Relaxed structures from a DFT study of TeEt2 adsorbed on bare Cu(111)

They can include metastable forms and reference structures, such as a clean host or a free molecule. Learned potentials proposed many of the starting structures, and made any amorphous part.

A slab (C4Cu64H10Te), relaxed in r2SCAN+rVV10 with the first 32 atoms held:
79
Lattice="10.07 0 0 -5.035 8.7209 0 0 0 27" pbc="T T F"
Cu 0 1.454 5
Cu 2.518 1.454 5
Cu 5.035 1.454 5
Cu 7.553 1.454 5
Cu -1.259 3.634 5
Cu 1.259 3.634 5
Cu 3.776 3.634 5
Cu 6.294 3.634 5
Cu -2.518 5.814 5
Cu 0 5.814 5
Cu 2.518 5.814 5
Cu 5.035 5.814 5
Cu -3.776 7.994 5
Cu -1.259 7.994 5
Cu 1.259 7.994 5
Cu 3.776 7.994 5
Cu 1.259 0.727 7.056
Cu 3.776 0.727 7.056
Cu 6.294 0.727 7.056
Cu 8.811 0.727 7.056
Cu 0 2.907 7.056
Cu 2.518 2.907 7.056
Cu 5.035 2.907 7.056
Cu 7.553 2.907 7.056
Cu -1.259 5.087 7.056
Cu 1.259 5.087 7.056
Cu 3.776 5.087 7.056
Cu 6.294 5.087 7.056
Cu -2.518 7.267 7.056
Cu 0 7.267 7.056
Cu 2.518 7.267 7.056
Cu 5.035 7.267 7.056
Cu 2.477 0.026 9.104
Cu 5 0.021 9.1
Cu 7.516 0.023 9.095
Cu 10.033 0.032 9.108
Cu 1.219 2.197 9.101
Cu 3.734 2.2 9.105
Cu 6.258 2.203 9.092
Cu 8.79 2.192 9.117
Cu -0.036 4.378 9.094
Cu 2.482 4.382 9.096
Cu 4.997 4.382 9.092
Cu 7.513 4.381 9.092
Cu -1.296 6.56 9.095
Cu 1.223 6.564 9.101
Cu 3.739 6.559 9.094
Cu 6.254 6.563 9.092
Cu 2.495 1.484 11.144
Cu 4.996 1.48 11.133
Cu 7.491 1.477 11.126
Cu -1.317 3.675 11.115
Cu 1.217 3.683 11.113
Cu 3.733 3.668 11.131
Cu 6.242 3.662 11.125
Cu -2.565 5.841 11.128
Cu -0.048 5.844 11.133
Cu 2.469 5.843 11.139
Cu 4.985 5.837 11.127
Cu -3.822 8 11.118
Cu -1.297 8.012 11.129
Cu 1.211 8.019 11.139
Cu 3.714 8.011 11.114
Cu -0.057 1.481 11.2
Te 0.994 1.413 13.534
H -1.629 3.415 13.465
H 5.308 6.979 13.641
H 0.77 4.024 13.997
H 8.729 0.167 14.085
C 0.249 3.223 14.527
C -1.25 3.389 14.494
C 9.682 0.081 14.607
C 5.167 7.384 14.649
H 8.299 2.587 15.019
H -1.53 4.338 14.962
H 4.445 6.737 15.155
H -3.949 7.315 15.175
H 0.646 3.146 15.54
H 9.606 0.533 15.598

A slab (C4Cu64H10Te), relaxed in r2SCAN+rVV10 with the first 32 atoms held:
79
Lattice="10.07 0 0 -5.035 8.7209 0 0 0 27" pbc="T T F"
Cu 0 1.454 5
Cu 2.518 1.454 5
Cu 5.035 1.454 5
Cu 7.553 1.454 5
Cu -1.259 3.634 5
Cu 1.259 3.634 5
Cu 3.776 3.634 5
Cu 6.294 3.634 5
Cu -2.518 5.814 5
Cu 0 5.814 5
Cu 2.518 5.814 5
Cu 5.035 5.814 5
Cu -3.776 7.994 5
Cu -1.259 7.994 5
Cu 1.259 7.994 5
Cu 3.776 7.994 5
Cu 1.259 0.727 7.056
Cu 3.776 0.727 7.056
Cu 6.294 0.727 7.056
Cu 8.811 0.727 7.056
Cu 0 2.907 7.056
Cu 2.518 2.907 7.056
Cu 5.035 2.907 7.056
Cu 7.553 2.907 7.056
Cu -1.259 5.087 7.056
Cu 1.259 5.087 7.056
Cu 3.776 5.087 7.056
Cu 6.294 5.087 7.056
Cu -2.518 7.267 7.056
Cu 0 7.267 7.056
Cu 2.518 7.267 7.056
Cu 5.035 7.267 7.056
Cu 2.477 0.02 9.094
Cu 4.997 0.017 9.095
Cu 7.517 0.02 9.095
Cu 10.034 0.02 9.094
Cu 1.22 2.201 9.095
Cu 3.737 2.199 9.096
Cu 6.256 2.2 9.1
Cu 8.776 2.197 9.093
Cu -0.036 4.391 9.104
Cu 2.476 4.386 9.104
Cu 4.997 4.382 9.098
Cu 7.516 4.384 9.094
Cu -1.28 6.552 9.118
Cu 1.217 6.556 9.104
Cu 3.732 6.56 9.105
Cu 6.257 6.564 9.093
Cu -0.05 1.475 11.132
Cu 2.469 1.477 11.137
Cu 4.984 1.482 11.131
Cu 7.505 1.482 11.13
Cu -1.321 3.646 11.107
Cu 1.213 3.635 11.121
Cu 3.735 3.651 11.13
Cu 6.24 3.657 11.129
Cu -2.579 5.841 11.125
Cu 2.492 5.846 11.147
Cu 4.994 5.84 11.132
Cu -3.825 8.022 11.135
Cu -1.317 8.033 11.122
Cu 1.214 8.04 11.114
Cu 3.734 8.027 11.13
Cu -0.059 5.836 11.203
H -2.089 4.385 13.491
Te 0.97 5.627 13.54
H 6.112 0.145 13.594
H 0.064 3.173 14.039
H -0.959 7.439 14.091
C -1.716 4.328 14.521
C -0.226 4.09 14.556
C -0.008 7.283 14.6
C 0.86 8.52 14.612
H 7.832 3.497 15.005
H -2.004 5.248 15.032
H 5.375 0.616 15.119
H 1.811 8.347 15.118
H 0.179 4.074 15.569
H -0.182 6.882 15.6

A slab (C4Cu64H10Te), relaxed in r2SCAN+rVV10 with the first 32 atoms held:
79
Lattice="10.07 0 0 -5.035 8.7209 0 0 0 27" pbc="T T F"
Cu 0 1.454 5
Cu 2.518 1.454 5
Cu 5.035 1.454 5
Cu 7.553 1.454 5
Cu -1.259 3.634 5
Cu 1.259 3.634 5
Cu 3.776 3.634 5
Cu 6.294 3.634 5
Cu -2.518 5.814 5
Cu 0 5.814 5
Cu 2.518 5.814 5
Cu 5.035 5.814 5
Cu -3.776 7.994 5
Cu -1.259 7.994 5
Cu 1.259 7.994 5
Cu 3.776 7.994 5
Cu 1.259 0.727 7.056
Cu 3.776 0.727 7.056
Cu 6.294 0.727 7.056
Cu 8.811 0.727 7.056
Cu 0 2.907 7.056
Cu 2.518 2.907 7.056
Cu 5.035 2.907 7.056
Cu 7.553 2.907 7.056
Cu -1.259 5.087 7.056
Cu 1.259 5.087 7.056
Cu 3.776 5.087 7.056
Cu 6.294 5.087 7.056
Cu -2.518 7.267 7.056
Cu 0 7.267 7.056
Cu 2.518 7.267 7.056
Cu 5.035 7.267 7.056
Cu 2.478 0.021 9.093
Cu 4.998 0.018 9.096
Cu 7.518 0.02 9.091
Cu 10.034 0.021 9.094
Cu 1.221 2.203 9.096
Cu 3.738 2.202 9.097
Cu 6.256 2.202 9.097
Cu 8.777 2.2 9.091
Cu -0.036 4.394 9.112
Cu 2.477 4.384 9.103
Cu 4.997 4.383 9.097
Cu 7.518 4.384 9.097
Cu -1.282 6.554 9.115
Cu 1.211 6.555 9.112
Cu 3.738 6.562 9.096
Cu 6.256 6.564 9.094
Cu -0.045 1.474 11.128
Cu 2.471 1.479 11.136
Cu 4.987 1.486 11.129
Cu 7.505 1.481 11.121
Cu -1.314 3.647 11.111
Cu 1.219 3.641 11.127
Cu 3.735 3.657 11.134
Cu 6.242 3.659 11.129
Cu -2.583 5.84 11.118
Cu 2.491 5.844 11.127
Cu 4.989 5.841 11.136
Cu -3.823 8.021 11.132
Cu -1.315 8.037 11.117
Cu 1.22 8.035 11.112
Cu 3.735 8.023 11.129
Cu -0.05 5.843 11.221
H -1.577 2.99 13.539
H 1.559 8.658 13.536
Te 0.279 5.668 13.731
H -2.398 5.373 13.84
H -0.899 8.088 13.838
C -1.701 3.431 14.536
C -1.635 4.94 14.491
C -0.125 7.675 14.489
C 1.116 8.537 14.532
H 5.895 0.819 14.887
H 7.39 3.112 14.902
H -0.933 3.008 15.188
H 1.88 8.12 15.191
H -1.706 5.388 15.484
H -0.542 7.5 15.482

A slab (C4Cu64H10Te), relaxed in r2SCAN+rVV10 with the first 32 atoms held:
79
Lattice="10.07 0 0 -5.035 8.7209 0 0 0 27" pbc="T T F"
Cu 0 1.454 5
Cu 2.518 1.454 5
Cu 5.035 1.454 5
Cu 7.553 1.454 5
Cu -1.259 3.634 5
Cu 1.259 3.634 5
Cu 3.776 3.634 5
Cu 6.294 3.634 5
Cu -2.518 5.814 5
Cu 0 5.814 5
Cu 2.518 5.814 5
Cu 5.035 5.814 5
Cu -3.776 7.994 5
Cu -1.259 7.994 5
Cu 1.259 7.994 5
Cu 3.776 7.994 5
Cu 1.259 0.727 7.056
Cu 3.776 0.727 7.056
Cu 6.294 0.727 7.056
Cu 8.811 0.727 7.056
Cu 0 2.907 7.056
Cu 2.518 2.907 7.056
Cu 5.035 2.907 7.056
Cu 7.553 2.907 7.056
Cu -1.259 5.087 7.056
Cu 1.259 5.087 7.056
Cu 3.776 5.087 7.056
Cu 6.294 5.087 7.056
Cu -2.518 7.267 7.056
Cu 0 7.267 7.056
Cu 2.518 7.267 7.056
Cu 5.035 7.267 7.056
Cu 2.483 0.02 9.092
Cu 4.998 0.024 9.097
Cu 7.515 0.021 9.097
Cu 10.033 0.022 9.098
Cu 1.225 2.204 9.097
Cu 3.741 2.214 9.111
Cu 6.253 2.204 9.104
Cu 8.774 2.203 9.097
Cu -0.037 4.385 9.093
Cu 2.496 4.374 9.117
Cu 4.99 4.375 9.109
Cu 7.515 4.382 9.097
Cu -1.294 6.562 9.094
Cu 1.22 6.562 9.094
Cu 3.739 6.559 9.096
Cu 6.261 6.562 9.09
Cu -0.051 1.48 11.13
Cu 2.463 1.469 11.114
Cu 4.995 1.461 11.129
Cu 7.513 1.478 11.133
Cu -1.303 3.661 11.136
Cu 1.196 3.663 11.118
Cu 6.269 3.665 11.128
Cu -2.556 5.843 11.126
Cu -0.045 5.842 11.133
Cu 2.463 5.858 11.121
Cu 4.997 5.858 11.108
Cu -3.823 8.023 11.122
Cu -1.304 8.016 11.13
Cu 1.214 8.02 11.136
Cu 3.73 8.026 11.132
Cu 3.731 3.666 11.217
H 2.015 0.982 13.549
H 5.827 6.232 13.551
Te 4.174 3.42 13.706
H 1.485 3.444 13.883
H 3.322 5.973 13.872
C 2.205 2.917 14.513
C 4.042 5.451 14.506
C 1.961 1.427 14.551
C 5.386 6.142 14.551
H 0.956 1.225 14.931
H 5.269 7.158 14.938
H 2.683 0.91 15.187
H 6.097 5.61 15.185
H 2.213 3.361 15.51
H 3.617 5.308 15.501

The free adsorbate (C4H10Te), relaxed in r2SCAN+rVV10:
15
C4H10Te
Te 1.229 0.084 -0.978
C -0.962 2.154 -0.233
C 0.51 1.87 0.002
H -1.175 2.284 -1.294
H -1.589 1.341 0.135
H -1.264 3.065 0.292
H 0.741 1.749 1.06
H 1.143 2.669 -0.385
C 0.461 -2.698 0.024
C 0.036 -1.256 0.233
H -0.15 -3.368 0.633
H 0.344 -3.001 -1.018
H 1.505 -2.849 0.302
H 0.179 -0.939 1.266
H -1.007 -1.105 -0.041

A slab (C4Cu64H10Te), relaxed in rev-vdW-DF2 with the first 32 atoms held:
79
Lattice="10.204 0 0 -5.102 8.8369 0 0 0 27.3591" pbc="T T F"
Cu 0 1.473 5.066
Cu 2.551 1.473 5.066
Cu 5.102 1.473 5.066
Cu 7.653 1.473 5.066
Cu -1.276 3.682 5.066
Cu 1.276 3.682 5.066
Cu 3.826 3.682 5.066
Cu 6.378 3.682 5.066
Cu -2.551 5.891 5.066
Cu 0 5.891 5.066
Cu 2.551 5.891 5.066
Cu 5.102 5.891 5.066
Cu -3.826 8.1 5.066
Cu -1.276 8.1 5.066
Cu 1.276 8.1 5.066
Cu 3.826 8.1 5.066
Cu 1.276 0.737 7.15
Cu 3.826 0.737 7.15
Cu 6.378 0.737 7.15
Cu 8.928 0.737 7.15
Cu 0 2.946 7.15
Cu 2.551 2.946 7.15
Cu 5.102 2.946 7.15
Cu 7.653 2.946 7.15
Cu -1.276 5.155 7.15
Cu 1.276 5.155 7.15
Cu 3.826 5.155 7.15
Cu 6.378 5.155 7.15
Cu -2.551 7.364 7.15
Cu 0 7.364 7.15
Cu 2.552 7.364 7.15
Cu 5.102 7.364 7.15
Cu 2.514 0.023 9.219
Cu 5.069 0.02 9.219
Cu 7.619 0.021 9.213
Cu 10.17 0.033 9.228
Cu 1.236 2.225 9.222
Cu 3.789 2.229 9.22
Cu 6.345 2.231 9.211
Cu 8.911 2.219 9.236
Cu -0.033 4.436 9.212
Cu 2.519 4.439 9.214
Cu 5.067 4.439 9.211
Cu 7.616 4.437 9.209
Cu -1.31 6.646 9.215
Cu 1.242 6.649 9.22
Cu 3.791 6.644 9.212
Cu 6.341 6.648 9.209
Cu 2.535 1.5 11.278
Cu 5.067 1.497 11.283
Cu 7.597 1.493 11.273
Cu -1.327 3.721 11.258
Cu 1.238 3.729 11.26
Cu 3.787 3.712 11.28
Cu 6.331 3.707 11.273
Cu -2.593 5.915 11.278
Cu -0.043 5.919 11.284
Cu 2.508 5.918 11.289
Cu 5.057 5.912 11.274
Cu -3.865 8.104 11.261
Cu -1.31 8.117 11.279
Cu 1.232 8.123 11.289
Cu 3.77 8.114 11.26
Cu -0.05 1.497 11.359
H -1.795 3.328 13.665
Te 0.933 1.426 13.756
H 5.538 7.045 13.866
H 8.863 0.004 14.22
H 0.576 4.031 14.255
C -1.432 3.297 14.708
C 0.077 3.195 14.766
C 4.701 8.832 14.788
C 5.326 7.453 14.869
H 8.272 2.457 15.212
H -1.765 4.23 15.193
H 4.631 6.753 15.361
H -3.937 7.462 15.438
H 9.646 0.449 15.777
H 0.463 3.117 15.792

A slab (C4Cu64H10Te), relaxed in vdW-DF2 with the first 32 atoms held:
79
Lattice="10.6168 0 0 -5.3084 9.1944 0 0 0 28.4661" pbc="T T F"
Cu 0 1.533 5.271
Cu 2.655 1.533 5.271
Cu 5.308 1.533 5.271
Cu 7.963 1.533 5.271
Cu -1.327 3.831 5.271
Cu 1.327 3.831 5.271
Cu 3.981 3.831 5.271
Cu 6.636 3.831 5.271
Cu -2.655 6.13 5.271
Cu 0 6.13 5.271
Cu 2.655 6.13 5.271
Cu 5.308 6.13 5.271
Cu -3.981 8.428 5.271
Cu -1.327 8.428 5.271
Cu 1.327 8.428 5.271
Cu 3.981 8.428 5.271
Cu 1.327 0.766 7.439
Cu 3.981 0.766 7.439
Cu 6.636 0.766 7.439
Cu 9.289 0.766 7.439
Cu 0 3.065 7.439
Cu 2.655 3.065 7.439
Cu 5.308 3.065 7.439
Cu 7.963 3.065 7.439
Cu -1.327 5.363 7.439
Cu 1.327 5.363 7.439
Cu 3.981 5.363 7.439
Cu 6.636 5.363 7.439
Cu -2.655 7.662 7.439
Cu 0 7.662 7.439
Cu 2.655 7.662 7.439
Cu 5.308 7.662 7.439
Cu 2.628 0.016 9.584
Cu 5.282 0.017 9.586
Cu 7.939 0.015 9.58
Cu 10.592 0.037 9.617
Cu 1.283 2.302 9.618
Cu 3.958 2.316 9.578
Cu 6.609 2.317 9.578
Cu 9.286 2.3 9.617
Cu -0.024 4.61 9.579
Cu 2.634 4.612 9.577
Cu 5.282 4.612 9.585
Cu 7.933 4.611 9.577
Cu -1.353 6.911 9.585
Cu 1.303 6.912 9.585
Cu 3.958 6.906 9.578
Cu 6.607 6.908 9.576
Cu 2.662 1.55 11.716
Cu 7.908 1.545 11.718
Cu 3.96 3.849 11.747
Cu 6.606 3.847 11.741
Cu -1.364 3.869 11.709
Cu 1.315 3.871 11.71
Cu -2.681 6.144 11.741
Cu 2.628 6.144 11.744
Cu 5.283 6.139 11.743
Cu -0.025 6.153 11.739
Cu -3.992 8.413 11.712
Cu -1.347 8.44 11.746
Cu 1.295 8.442 11.742
Cu 3.94 8.423 11.709
Cu 5.284 1.549 11.751
Cu -0.036 1.556 11.906
H -1.329 4.215 14.36
H 3.396 8.058 14.516
Te 0.325 1.294 14.608
H 8.195 1.347 14.796
H 1.167 3.865 14.778
C 8.906 0.832 15.442
C 0.406 3.4 15.406
C -0.918 4.162 15.371
C 3.344 8.519 15.506
H -0.755 5.191 15.709
H 2.339 8.331 15.898
H -1.67 3.713 16.023
H 4.063 8.015 16.155
H 8.906 1.292 16.43
H 0.796 3.288 16.417

The free adsorbate (C4H10Te), relaxed in rev-vdW-DF2:
15
C4H10Te
Te 0.312 -0.464 1.895
C -0.841 -1.671 -0.739
C 0.456 -1.61 0.05
H -1.653 -2.113 -0.145
H -1.168 -0.671 -1.06
H -0.711 -2.278 -1.65
H 1.276 -1.176 -0.535
H 0.776 -2.605 0.387
C 0.699 1.882 -0.123
C -0.298 1.376 0.905
H 0.344 2.822 -0.575
H 1.682 2.07 0.33
H 0.84 1.161 -0.941
H -1.287 1.191 0.466
H -0.428 2.086 1.733

The free adsorbate (C4H10Te), relaxed in vdW-DF2:
15
C4H10Te
Te 0.316 -0.471 1.923
C -0.855 -1.719 -0.756
C 0.452 -1.653 0.04
H -1.658 -2.161 -0.165
H -1.181 -0.727 -1.077
H -0.72 -2.326 -1.657
H 1.264 -1.219 -0.541
H 0.77 -2.638 0.381
C 0.711 1.933 -0.119
C -0.295 1.419 0.915
H 0.354 2.869 -0.563
H 1.686 2.121 0.334
H 0.852 1.219 -0.934
H -1.274 1.233 0.476
H -0.421 2.118 1.741
